Relaxed structures from a DFT study of a recoiling Si atom in Si3N4; β-Si3N4 structure, bonded to 4 N, 182-atom cell at 0 K, 23° from pointing at a bonded neighbour, on a line that passes 0.7 Å from the N atom 1.6 Å ahead

They can include metastable forms, forms that only their symmetry keeps from distorting, and reference structures, such as a clean host or a free molecule. Many lattices were held, and may come from another functional. Learned potentials proposed many of the starting structures, and made any amorphous part.

A supercell after a recoil (104 N and 78 Si atoms), relaxed in r2SCAN:
182
Lattice="11.4032 6.5836 0 11.4032 -6.5836 2.9051 7.6021 0 -11.6204" pbc="T T T"
N 12.781 -0.326 -10.772
Si 9.972 1.026 -10.756
Si 12.956 1.399 -10.771
N 11.357 2.054 -10.753
Si 18.738 3.776 -10.777
N 20.325 4.489 -10.764
N 16.169 2.106 -10.74
N 17.571 -4.734 -9.304
N 11.356 -2.31 -9.312
N 14.144 -2.296 -9.297
N 18.956 -2.317 -9.265
Si 9.756 -1.645 -9.313
Si 12.743 -1.275 -9.33
Si 20.359 -1.293 -9.284
N 9.936 0.078 -9.304
N 17.517 0.08 -9.273
N 25.124 0.073 -9.33
N 13.779 1.867 -9.313
N 21.371 1.865 -9.306
Si 15.363 2.567 -9.301
Si 22.955 2.557 -9.333
N 15.148 4.278 -9.298
N 17.938 4.281 -9.311
Si 16.539 5.3 -9.313
Si 17.362 -1.648 -9.247
Si 16.734 -5.183 -7.857
Si 22.542 -2.822 -7.867
N 24.126 -2.124 -7.888
N 12.774 -0.304 -7.894
Si 9.961 1.032 -7.858
Si 25.158 1.018 -7.887
Si 12.941 1.424 -7.866
Si 20.56 1.39 -7.858
N 11.341 2.071 -7.86
N 23.773 2.062 -7.876
Si 18.744 3.781 -7.858
N 20.326 4.49 -7.854
N 16.57 6.248 -7.857
N 15.134 -4.52 -7.846
N 19.968 -4.542 -7.847
Si 14.95 -2.799 -7.843
N 16.52 -2.084 -7.76
N 20.384 -0.33 -7.838
N 27.941 -0.318 -7.846
Si 17.568 1.033 -7.837
N 16.176 2.068 -7.847
N 18.965 2.064 -7.836
Si 12.7 -1.223 -6.458
Si 22.966 2.597 -6.456
N 17.563 -4.707 -6.401
Si 19.167 -4.027 -6.402
N 11.339 -2.288 -6.415
N 14.056 -2.334 -6.425
N 18.963 -2.314 -6.386
N 21.741 -2.303 -6.41
Si 24.946 -1.696 -6.432
Si 9.738 -1.619 -6.402
Si 20.346 -1.277 -6.396
N 25.064 0.038 -6.439
N 9.931 0.094 -6.403
N 17.532 0.102 -6.372
N 21.427 1.835 -6.39
N 13.771 1.879 -6.413
Si 15.363 2.562 -6.401
N 15.155 4.277 -6.404
N 17.944 4.29 -6.401
Si 13.547 4.895 -6.398
Si 16.543 5.306 -6.4
Si 17.37 -1.626 -6.261
Si 16.762 -5.202 -4.958
N 15.128 -4.633 -4.991
N 12.571 -4.341 -4.967
Si 14.191 -3.252 -5.006
Si 22.531 -2.802 -4.953
N 24.126 -2.118 -4.959
N 5.167 -0.314 -4.96
N 12.765 -0.289 -5.017
N 20.37 -0.314 -4.955
Si 25.189 0.868 -4.966
Si 20.556 1.406 -4.953
N 8.555 2.07 -4.959
N 11.328 2.095 -4.976
N 18.973 2.091 -4.95
N 19.961 -4.536 -4.95
N 8.937 -2.084 -4.942
Si 9.953 1.052 -4.949
Si 17.572 1.076 -4.947
Si 12.931 1.451 -4.948
N 16.166 2.082 -4.946
Si 11.121 3.809 -4.948
Si 18.755 3.806 -4.945
N 12.719 4.483 -4.945
N 14.116 -2.374 -3.581
Si 17.36 -1.619 -3.634
Si 12.782 -1.268 -3.606
N 17.558 -4.698 -3.516
Si 11.575 -3.973 -3.459
Si 19.161 -4.015 -3.5
N 11.374 -2.267 -3.504
N 18.953 -2.305 -3.513
N 21.733 -2.277 -3.507
Si 9.762 -1.599 -3.487
Si 5.138 -1.263 -3.501
Si 20.33 -1.263 -3.506
N 25.079 0.047 -3.488
N 9.929 0.108 -3.514
N 17.53 0.108 -3.523
N 21.434 1.847 -3.52
N 6.177 1.864 -3.507
N 13.734 1.926 -3.498
Si 7.781 2.554 -3.478
Si 15.334 2.567 -3.495
N 15.158 4.29 -3.502
N 17.946 4.305 -3.499
N 10.321 4.384 -3.527
Si 13.563 4.952 -3.499
N 13.209 -0.374 -2.232
N 15.143 -4.514 -2.086
Si 14.927 -2.79 -2.082
N 16.501 -2.07 -2.143
N 5.172 -0.319 -2.052
N 20.332 -0.301 -2.07
Si 17.564 1.047 -2.061
Si 5.348 1.406 -2.052
Si 20.553 1.411 -2.054
N 16.165 2.069 -2.054
N 18.96 2.083 -2.067
N 11.325 2.237 -2.129
Si 11.118 3.9 -2.069
Si 13.765 -5.55 -2.041
Si 16.742 -5.17 -2.049
N 12.375 -4.513 -2.039
Si 7.355 -2.781 -2.047
N 8.949 -2.101 -2.039
Si 10.11 1.001 -2.005
Si 12.871 1.442 -1.995
N 8.61 2.053 -2.05
N 12.72 4.562 -2.047
N 11.861 0.047 -1.468
Si 17.341 -1.642 -0.657
N 13.742 -6.489 -0.6
N 9.981 -4.745 -0.597
Si 11.56 -4.021 -0.57
N 6.548 -2.29 -0.591
N 11.341 -2.323 -0.561
N 14.106 -2.317 -0.617
N 18.936 -2.309 -0.621
Si 9.747 -1.629 -0.552
Si 5.143 -1.271 -0.604
Si 12.691 -1.216 -0.596
Si 20.296 -1.244 -0.611
N 2.35 0.09 -0.586
N 17.532 0.086 -0.621
N 6.187 1.853 -0.6
N 13.772 1.882 -0.575
Si 7.787 2.545 -0.613
Si 15.353 2.562 -0.6
N 10.331 4.343 -0.587
N 15.159 4.28 -0.598
Si 13.564 4.952 -0.593
N 9.721 0.097 -0.518
N 15.156 -4.516 0.847
Si 14.925 -2.799 0.828
N 16.512 -2.089 0.813
Si 17.561 1.027 0.838
N 16.169 2.057 0.848
Si 13.775 -5.551 0.864
N 12.365 -4.542 0.872
Si 7.345 -2.798 0.868
N 8.935 -2.127 0.912
N 12.845 -0.35 0.927
N 20.331 -0.314 0.857
Si 9.919 1.033 0.892
Si 12.93 1.372 0.855
Si 20.537 1.404 0.857
N 11.33 2.052 0.853
N 18.942 2.069 0.854
Si 11.56 -4.032 2.322
N 14.133 -2.34 2.311
N 18.947 -2.316 2.299
Si 17.353 -1.661 2.272
Si 20.313 -1.263 2.31

A supercell after a recoil (104 N and 78 Si atoms), relaxed in r2SCAN:
182
Lattice="11.4032 6.5836 0 11.4032 -6.5836 2.9051 7.6021 0 -11.6204" pbc="T T T"
N 12.773 -0.315 -10.779
Si 9.982 1.042 -10.764
Si 12.959 1.409 -10.773
N 11.364 2.075 -10.754
Si 18.736 3.784 -10.784
N 20.321 4.501 -10.773
N 16.166 2.122 -10.742
N 11.349 -2.303 -9.321
N 14.133 -2.285 -9.325
N 18.965 -2.31 -9.29
N 21.741 -2.325 -9.297
Si 9.752 -1.636 -9.321
Si 17.376 -1.641 -9.317
Si 12.729 -1.264 -9.337
Si 20.364 -1.282 -9.294
N 9.939 0.09 -9.313
N 17.509 0.086 -9.292
N 25.135 0.091 -9.319
N 13.778 1.871 -9.314
N 21.362 1.871 -9.308
Si 15.353 2.587 -9.306
Si 22.949 2.562 -9.32
N 15.144 4.299 -9.295
N 17.936 4.286 -9.319
Si 16.54 5.311 -9.318
Si 16.742 -5.177 -7.869
N 15.149 -4.502 -7.873
N 19.978 -4.521 -7.859
Si 14.949 -2.793 -7.894
Si 22.551 -2.799 -7.854
N 16.533 -2.1 -7.854
N 24.125 -2.075 -7.857
N 12.771 -0.308 -7.892
N 27.95 -0.309 -7.853
Si 9.974 1.037 -7.862
Si 17.544 1.038 -7.854
Si 25.168 1.042 -7.874
Si 12.943 1.421 -7.867
Si 20.539 1.401 -7.862
N 11.348 2.085 -7.863
N 16.161 2.076 -7.851
N 23.773 2.071 -7.868
Si 18.741 3.787 -7.865
N 20.326 4.494 -7.863
N 16.59 6.253 -7.861
N 20.363 -0.326 -7.843
N 18.939 2.063 -7.845
Si 12.734 -1.245 -6.451
N 17.581 -4.714 -6.413
Si 19.175 -4.035 -6.411
N 11.367 -2.301 -6.425
N 14.17 -2.265 -6.427
N 18.941 -2.313 -6.382
N 21.727 -2.297 -6.405
Si 9.764 -1.63 -6.414
Si 17.363 -1.641 -6.406
Si 24.958 -1.621 -6.408
Si 20.34 -1.265 -6.4
N 9.938 0.094 -6.411
N 17.488 0.078 -6.38
N 25.142 0.104 -6.415
N 13.768 1.878 -6.412
N 21.382 1.859 -6.409
Si 15.35 2.575 -6.403
Si 22.965 2.563 -6.418
N 15.151 4.291 -6.407
N 17.94 4.289 -6.408
Si 13.559 4.963 -6.41
Si 16.543 5.312 -6.404
Si 16.783 -5.21 -4.963
N 12.389 -4.502 -4.963
N 15.199 -4.52 -4.994
N 19.971 -4.525 -4.956
Si 14.943 -2.842 -5.012
Si 22.539 -2.785 -4.952
N 8.943 -2.096 -4.959
N 24.118 -2.066 -4.956
N 5.175 -0.312 -4.962
N 12.784 -0.304 -5.015
N 20.349 -0.311 -4.96
Si 25.176 1.041 -4.966
Si 9.963 1.051 -4.955
Si 17.55 1.064 -4.952
Si 20.542 1.414 -4.959
N 8.569 2.081 -4.961
N 11.336 2.099 -4.979
N 18.945 2.078 -4.957
Si 11.132 3.818 -4.956
Si 18.753 3.802 -4.957
N 12.719 4.524 -4.964
Si 12.933 1.438 -4.949
N 16.15 2.073 -4.948
N 14.213 -2.325 -3.579
Si 12.801 -1.316 -3.626
N 17.576 -4.707 -3.512
Si 11.567 -4.02 -3.504
Si 19.17 -4.029 -3.502
N 11.386 -2.296 -3.521
N 18.936 -2.307 -3.53
N 21.721 -2.276 -3.509
Si 9.781 -1.615 -3.507
Si 17.368 -1.626 -3.49
Si 5.136 -1.263 -3.507
Si 20.33 -1.253 -3.511
N 9.932 0.101 -3.525
N 17.491 0.087 -3.522
N 25.157 0.107 -3.514
N 6.187 1.864 -3.505
N 13.729 1.912 -3.494
N 21.386 1.858 -3.51
Si 7.789 2.553 -3.478
Si 15.323 2.568 -3.495
N 15.153 4.29 -3.507
N 17.943 4.303 -3.512
N 10.329 4.396 -3.537
Si 13.563 4.971 -3.51
N 13.183 -0.418 -2.231
Si 13.777 -5.532 -2.054
N 12.377 -4.51 -2.056
N 15.16 -4.501 -2.066
Si 7.35 -2.778 -2.062
N 8.947 -2.104 -2.062
N 16.515 -2.083 -2.062
N 5.17 -0.315 -2.059
N 20.309 -0.301 -2.073
Si 5.353 1.409 -2.052
Si 20.534 1.417 -2.059
N 8.615 2.059 -2.051
N 16.151 2.068 -2.052
N 18.936 2.081 -2.069
N 11.321 2.251 -2.135
Si 11.12 3.913 -2.076
N 12.72 4.576 -2.057
Si 16.752 -5.171 -2.046
Si 14.93 -2.791 -2.039
Si 10.118 1 -2.016
Si 17.544 1.05 -2.047
Si 12.86 1.447 -1.996
N 11.859 0.066 -1.486
N 13.755 -6.475 -0.609
N 9.977 -4.74 -0.608
Si 11.561 -4.014 -0.596
N 6.542 -2.282 -0.609
N 11.34 -2.313 -0.583
N 14.107 -2.313 -0.593
N 18.946 -2.306 -0.612
Si 9.746 -1.621 -0.586
Si 17.358 -1.637 -0.594
Si 5.137 -1.263 -0.611
Si 12.692 -1.209 -0.612
Si 20.304 -1.239 -0.611
N 2.352 0.103 -0.593
N 17.526 0.091 -0.606
N 6.19 1.86 -0.602
N 13.768 1.885 -0.58
Si 7.788 2.555 -0.617
Si 15.346 2.569 -0.596
N 15.155 4.288 -0.602
N 10.332 4.353 -0.596
Si 13.562 4.965 -0.601
N 9.71 0.105 -0.53
Si 7.34 -2.791 0.843
Si 14.929 -2.795 0.849
Si 17.56 1.041 0.85
Si 20.539 1.412 0.847
N 11.326 2.059 0.842
N 18.943 2.079 0.845
Si 13.779 -5.54 0.853
N 12.369 -4.531 0.854
N 15.163 -4.508 0.854
N 8.933 -2.125 0.871
N 16.516 -2.082 0.852
N 12.844 -0.342 0.915
N 20.331 -0.305 0.852
Si 9.912 1.046 0.875
Si 12.927 1.379 0.851
N 16.163 2.065 0.853
N 9.979 -4.729 2.304
Si 11.568 -4.026 2.304
N 18.948 -2.305 2.303
Si 17.358 -1.638 2.304
Si 20.315 -1.254 2.307
